Relaxed structures from a DFT study of interstitial F in amorphous In-Ga-Zn oxide (In:Ga:Zn = 1:2:1)

They can include metastable forms and reference structures, such as a clean host or a free molecule. Learned potentials proposed many of the starting structures, and made any amorphous part.

A periodic cell (FGa36In18O99Zn18, charge -1), relaxed in r2SCAN:
172
Lattice="12.9681 0 0 0 12.9681 0 0 0 12.9681" pbc="T T T"
In 8.501 12.846 0.019
O 0.064 1.494 0.107
Ga 5.825 10.733 0.088
Ga 11.383 8.406 0.19
Ga 1.198 6.331 0.266
O 2.657 7.601 0.268
O 2.274 12.646 0.256
O 11.637 10.26 0.408
O 12.728 5.004 0.475
O 5.142 5.168 0.489
Zn 2.699 3.609 0.664
O 6.843 9.266 0.662
Ga 8.603 9.878 0.81
O 12.938 7.704 0.926
O 9.653 8.28 0.862
In 11.129 1.438 0.982
O 4.757 11.924 1.043
O 3.409 1.874 1.105
O 7.65 3.654 1.152
Ga 9.12 6.516 1.163
O 7.264 11.749 1.177
Ga 1.53 1.131 1.273
O 2.273 5.289 1.385
Zn 3.809 6.485 1.388
O 1.747 10.182 1.383
O 9.127 1.157 1.577
Ga 6.491 5.003 1.731
O 7.402 6.578 1.733
Ga 12.902 4.134 2.08
Ga 0.788 8.873 2.125
Ga 11.268 10.965 2.148
O 1.162 2.743 2.228
O 11.337 3.119 2.228
Zn 6.367 8.179 2.229
O 11.677 12.711 2.193
O 10.312 5.8 2.306
O 9.448 10.639 2.344
In 2.926 11.656 2.283
O 6.321 1.442 2.358
Ga 7.933 2.264 2.379
Ga 6.038 12.57 2.371
O 4.606 7.589 2.721
O 1.302 12.933 2.715
Zn 4.448 1.906 2.759
O 12.22 9.605 2.989
O 4.292 0.035 3.333
O 1.756 7.953 3.374
O 6.187 4.678 3.485
Ga 12.735 0.172 3.808
O 8.756 3.03 3.841
O 3.656 3.281 3.814
O 0.435 4.741 3.803
O 7.269 8.775 3.844
O 3.685 10.366 3.81
Ga 10.618 2.863 3.91
Ga 3.505 8.522 3.861
O 6.627 11.726 3.926
Ga 10.567 6.021 4.048
In 8.339 10.614 4.169
In 1.688 3.003 4.272
Zn 0.757 6.607 4.264
O 11.318 1.313 4.481
O 11.827 7.236 4.56
Ga 11.568 9.09 4.64
Ga 4.839 4.29 4.72
O 12.048 11.732 4.836
O 10.957 4.39 4.947
O 1.022 1.159 4.989
In 4.822 11.835 4.975
In 7.75 4.358 5.119
O 9.054 6.381 5.116
O 9.818 9.346 5.075
Ga 7.58 7.615 5.177
O 6.06 3.19 5.59
O 3.541 8.224 5.668
O 6.674 6.132 5.822
Zn 10.635 12.908 5.817
O 4.029 5.203 6.13
O 1.677 11.362 6.123
Ga 1.995 0.242 6.195
O 0.87 6.36 6.222
O 12.562 9.374 6.168
O 8.812 11.478 6.162
O 1.53 3.592 6.313
In 12.633 4.544 6.26
O 3.783 0.149 6.378
Zn 2.83 9.849 6.475
Ga 12.852 11.171 6.501
O 9.391 1.242 6.649
O 6.178 0.373 6.725
Zn 2.757 6.806 6.745
O 7.642 8.674 6.713
O 4.828 10.606 6.77
Ga 9.221 9.703 6.887
O 8.858 4.173 6.965
Ga 5.463 5.811 7.18
In 9.497 6.266 7.243
In 12.641 7.67 7.329
In 5.59 2.364 7.385
Ga 10.018 2.731 7.395
O 11.872 2.851 7.402
Zn 5.884 9.126 7.437
O 11.611 12.158 7.404
O 10.322 8.178 7.616
In 8.053 12.955 7.626
O 11.529 5.723 7.682
F 1.866 8.512 7.691
Ga 4.999 12.247 7.732
Ga 2.52 3.938 7.811
O 1.273 0.701 7.856
O 5.224 7.369 8.081
O 6.016 4.437 8.204
O 3.75 2.636 8.325
O 2.665 5.682 8.431
Ga 0.134 2.01 8.529
O 9.192 10.334 8.67
O 0.932 11.01 8.747
O 7.087 1.963 8.839
Zn 10.632 11.734 8.921
O 6.574 12.062 8.959
O 3.787 11.998 9.122
Ga 1.975 12.446 9.115
O 9.751 3.091 9.248
O 1.272 3.353 9.162
In 7.761 4 9.155
Zn 10.796 4.782 9.322
O 9.008 5.806 9.294
O 12.613 8.254 9.321
O 5.916 9.488 9.509
O 9.254 12.955 9.517
In 10.355 8.639 9.739
Ga 5.422 7.758 9.89
Ga 0.277 9.936 10.017
O 12.217 1.492 10.103
Ga 2.934 5.978 10.221
In 7.748 10.426 10.231
O 11.381 10.435 10.299
In 6.563 0.696 10.441
In 3.252 2.465 10.402
Zn 4.762 10.907 10.355
O 1.971 0.668 10.508
O 3.668 7.651 10.501
In 10.122 1.531 10.64
Zn 12.703 6.809 10.645
O 8.518 8.509 10.644
O 11.97 4.949 10.74
O 4.064 4.612 10.765
Zn 0.648 4.035 11.015
O 6.338 6.63 10.977
Zn 8.335 6.653 11.071
O 7.122 4.045 11.22
O 4.775 1.295 11.26
O 1.395 6.045 11.292
Ga 0.387 0.753 11.434
O 1.431 9.578 11.396
O 11.233 7.694 11.507
O 6.468 11.628 11.494
Ga 5.604 5.067 11.645
O 12.91 11.942 11.592
O 8.017 1.501 11.747
O 1.978 3.083 11.913
Ga 3.005 8.746 11.896
Ga 11.124 11.361 11.94
O 4.352 9.994 12.013
O 9.151 10.863 12.233
O 10.528 0.147 12.271
O 10.176 2.978 12.306
Ga 8.358 3.395 12.438
Zn 11.038 4.784 12.493
O 9.19 5.565 12.514
Zn 1.224 11.073 12.734
Zn 3.99 0.451 12.778

A periodic cell (FGa36In18O99Zn18, charge -1), relaxed in HSE06:
172
Lattice="12.9681 0 0 0 12.9681 0 0 0 12.9681" pbc="T T T"
In 8.522 12.839 0.027
O 0.07 1.492 0.095
Ga 5.832 10.722 0.074
O 2.654 7.599 0.247
Ga 11.379 8.43 0.203
O 2.286 12.649 0.243
Ga 1.191 6.341 0.264
O 11.634 10.281 0.436
O 12.721 5.021 0.472
O 5.166 5.185 0.491
Zn 2.697 3.608 0.635
O 6.848 9.282 0.699
Ga 8.604 9.902 0.841
O 12.932 7.721 0.932
O 9.663 8.311 0.898
In 11.14 1.438 0.974
O 4.768 11.912 1.026
O 3.415 1.88 1.1
O 7.64 3.633 1.148
Ga 9.12 6.547 1.182
O 7.267 11.763 1.165
Ga 1.541 1.134 1.257
O 2.273 5.287 1.359
Zn 3.809 6.487 1.367
O 1.733 10.183 1.387
O 9.132 1.185 1.55
Ga 6.508 5 1.734
O 7.406 6.577 1.763
Ga 12.923 4.135 2.06
Ga 0.764 8.89 2.138
O 1.166 2.736 2.224
O 11.344 3.132 2.191
Ga 11.249 10.985 2.17
In 2.925 11.651 2.25
O 11.66 12.732 2.206
O 10.28 5.809 2.338
Zn 6.362 8.176 2.257
O 6.333 1.425 2.395
Ga 7.934 2.26 2.391
O 9.433 10.659 2.387
Ga 6.038 12.558 2.366
O 4.59 7.585 2.719
O 1.302 12.924 2.679
Zn 4.442 1.885 2.769
O 12.209 9.636 3.015
O 4.284 0.003 3.306
O 1.729 7.951 3.37
O 6.194 4.628 3.477
Ga 12.77 0.198 3.786
O 8.774 3.032 3.841
O 3.66 3.258 3.839
O 0.452 4.74 3.775
O 3.654 10.345 3.775
Ga 10.64 2.906 3.878
Ga 3.476 8.504 3.851
O 7.263 8.767 3.882
O 6.598 11.695 3.917
Ga 10.556 6.031 4.068
In 8.313 10.606 4.204
In 1.688 3.023 4.268
Zn 0.734 6.6 4.271
O 11.403 1.396 4.469
O 11.814 7.247 4.555
Ga 11.546 9.084 4.648
Ga 4.847 4.278 4.721
O 12.067 11.796 4.844
O 10.984 4.406 4.94
In 4.781 11.765 4.928
O 1.09 1.156 4.956
In 7.747 4.335 5.127
O 9.813 9.365 5.101
O 9.06 6.378 5.154
Ga 7.581 7.59 5.19
O 6.061 3.202 5.622
O 3.506 8.217 5.655
Zn 10.776 0.088 5.845
O 6.659 6.104 5.785
O 4.031 5.203 6.117
O 1.673 11.351 6.13
Ga 2.016 0.223 6.179
O 0.834 6.366 6.236
O 12.536 9.38 6.174
O 8.666 11.399 6.205
O 3.801 0.087 6.328
O 1.513 3.611 6.307
In 12.618 4.539 6.289
Zn 2.82 9.832 6.493
Ga 12.847 11.173 6.481
O 9.4 1.229 6.648
Zn 2.738 6.791 6.745
O 6.176 0.436 6.796
O 7.652 8.591 6.756
O 4.848 10.594 6.751
Ga 9.19 9.677 6.909
O 8.865 4.169 6.955
Ga 5.465 5.8 7.16
In 9.49 6.264 7.265
In 12.612 7.677 7.334
In 5.61 2.402 7.431
Ga 9.999 2.73 7.403
O 11.858 2.826 7.396
Zn 5.887 9.107 7.426
O 11.632 12.168 7.406
O 10.32 8.166 7.644
In 8.055 12.931 7.605
O 11.514 5.715 7.689
F 1.865 8.505 7.703
Ga 5.007 12.244 7.699
O 1.296 0.704 7.836
Ga 2.499 3.926 7.815
O 5.212 7.351 8.063
O 6.041 4.457 8.209
O 3.75 2.65 8.334
O 2.664 5.662 8.436
Ga 0.132 1.99 8.518
O 9.208 10.329 8.685
O 0.948 11.019 8.765
O 7.077 1.996 8.892
Zn 10.637 11.742 8.917
O 6.592 12.042 8.953
O 1.244 3.348 9.145
O 3.803 11.999 9.097
Ga 1.994 12.451 9.101
O 9.745 3.09 9.246
In 7.76 4.008 9.191
Zn 10.783 4.782 9.335
O 8.993 5.796 9.294
O 12.612 8.264 9.315
O 9.268 0.016 9.481
O 5.913 9.463 9.49
In 10.366 8.669 9.752
Ga 5.415 7.736 9.866
Ga 0.282 9.939 10.017
O 12.218 1.474 10.091
Ga 2.935 5.965 10.222
In 7.729 10.404 10.2
O 11.392 10.457 10.305
Zn 4.77 10.891 10.331
In 6.56 0.667 10.423
In 3.264 2.454 10.401
O 1.967 0.675 10.487
O 3.671 7.637 10.493
In 10.131 1.529 10.625
O 8.533 8.529 10.645
O 11.959 4.964 10.747
Zn 12.694 6.82 10.652
O 4.074 4.614 10.777
Zn 0.648 4.049 10.992
O 6.34 6.626 10.958
Zn 8.339 6.672 11.082
O 4.778 1.272 11.239
O 7.131 4.051 11.245
O 1.392 6.048 11.284
Ga 0.391 0.746 11.424
O 1.445 9.583 11.383
O 11.254 7.754 11.51
O 6.482 11.593 11.475
O 12.91 11.946 11.608
Ga 5.613 5.075 11.651
O 7.988 1.457 11.752
O 1.984 3.087 11.883
Ga 3.011 8.74 11.879
O 4.359 9.983 11.995
Ga 11.131 11.367 11.956
O 10.533 0.162 12.26
O 10.138 2.98 12.272
O 9.175 10.877 12.274
Ga 8.312 3.289 12.441
Zn 11.009 4.79 12.496
O 9.217 5.646 12.53
Zn 1.236 11.07 12.727
Zn 4.007 0.455 12.785
